Relaxed crystal structures

La6CdIn (Fm-3m), relaxed in r2SCAN:
{"group": "Fm-3m", "cell": {"a": 10.146}, "sites": [["In", "4a", 0, 0, 0], ["Cd", "4b", 0.5, 0.5, 0.5], ["La", "24d", 0, 0.25, 0.25]]}

La6CdIn (R32), relaxed in r2SCAN:
{"group": "R32", "cell": {"a": 7.173, "c": 17.554}, "sites": [["La", "9d", 0.54, 0, 0], ["La", "9e", 0.4987, 0, 0.5], ["Cd", "3a", 0, 0, 0], ["In", "3b", 0, 0, 0.5]]}

La2ThIn (P4/mmm), relaxed in PBEsol:
{"group": "P4/mmm", "cell": {"a": 4.896, "c": 4.985}, "sites": [["In", "1a", 0, 0, 0], ["Th", "1c", 0.5, 0.5, 0], ["La", "2e", 0, 0.5, 0.5]]}

La5ThIn2 (P4/mmm), relaxed in r2SCAN:
{"group": "P4/mmm", "cell": {"a": 5.029, "c": 10.2}, "sites": [["In", "1a", 0, 0, 0], ["In", "1b", 0, 0, 0.5], ["Th", "1c", 0.5, 0.5, 0], ["La", "1d", 0.5, 0.5, 0.5], ["La", "4i", 0, 0.5, 0.2445]]}

La5ThTl2 (P4/mmm), relaxed in PBEsol:
{"group": "P4/mmm", "cell": {"a": 4.941, "c": 9.945}, "sites": [["Tl", "1a", 0, 0, 0], ["Tl", "1b", 0, 0, 0.5], ["Th", "1c", 0.5, 0.5, 0], ["La", "1d", 0.5, 0.5, 0.5], ["La", "4i", 0, 0.5, 0.2455]]}

La2RuOs3 (R-3m), relaxed in PBEsol:
{"group": "R-3m", "cell": {"a": 5.278, "c": 13.921}, "sites": [["Ru", "3a", 0, 0, 0], ["Os", "9d", 0.5, 0, 0.5], ["La", "6c", 0, 0, 0.3743]]}

La2YTh (P4/mmm), relaxed in PBEsol:
{"group": "P4/mmm", "cell": {"a": 5.037, "c": 5.073}, "sites": [["Y", "1a", 0, 0, 0], ["Th", "1c", 0.5, 0.5, 0], ["La", "2e", 0, 0.5, 0.5]]}

La6YTh (Fm-3m), relaxed in PBEsol:
{"group": "Fm-3m", "cell": {"a": 10.189}, "sites": [["Y", "4a", 0, 0, 0], ["Th", "4b", 0.5, 0.5, 0.5], ["La", "24d", 0, 0.25, 0.25]]}

La6YTh (Fm-3m), relaxed in r2SCAN:
{"group": "Fm-3m", "cell": {"a": 10.452}, "sites": [["Y", "4a", 0, 0, 0], ["Th", "4b", 0.5, 0.5, 0.5], ["La", "24d", 0, 0.25, 0.25]]}

La6YTh (P3m1), relaxed in r2SCAN:
{"group": "P3m1", "cell": {"a": 3.718, "c": 24.053}, "sites": [["Th", "1a", 0, 0, 0], ["La", "1b", "1/3", "2/3", 0.1187], ["La", "1a", 0, 0, 0.2524], ["Y", "1c", "2/3", "1/3", 0.3734], ["La", "1a", 0, 0, 0.4955], ["La", "1b", "1/3", "2/3", 0.6247], ["La", "1a", 0, 0, 0.7492], ["La", "1c", "2/3", "1/3", 0.8812]]}

La6YTh (P4/mmm), relaxed in r2SCAN:
{"group": "P4/mmm", "cell": {"a": 3.688, "c": 21.121}, "sites": [["Th", "1a", 0, 0, 0], ["La", "2h", 0.5, 0.5, 0.1156], ["La", "2g", 0, 0, 0.2558], ["La", "2h", 0.5, 0.5, 0.3775], ["Y", "1b", 0, 0, 0.5]]}
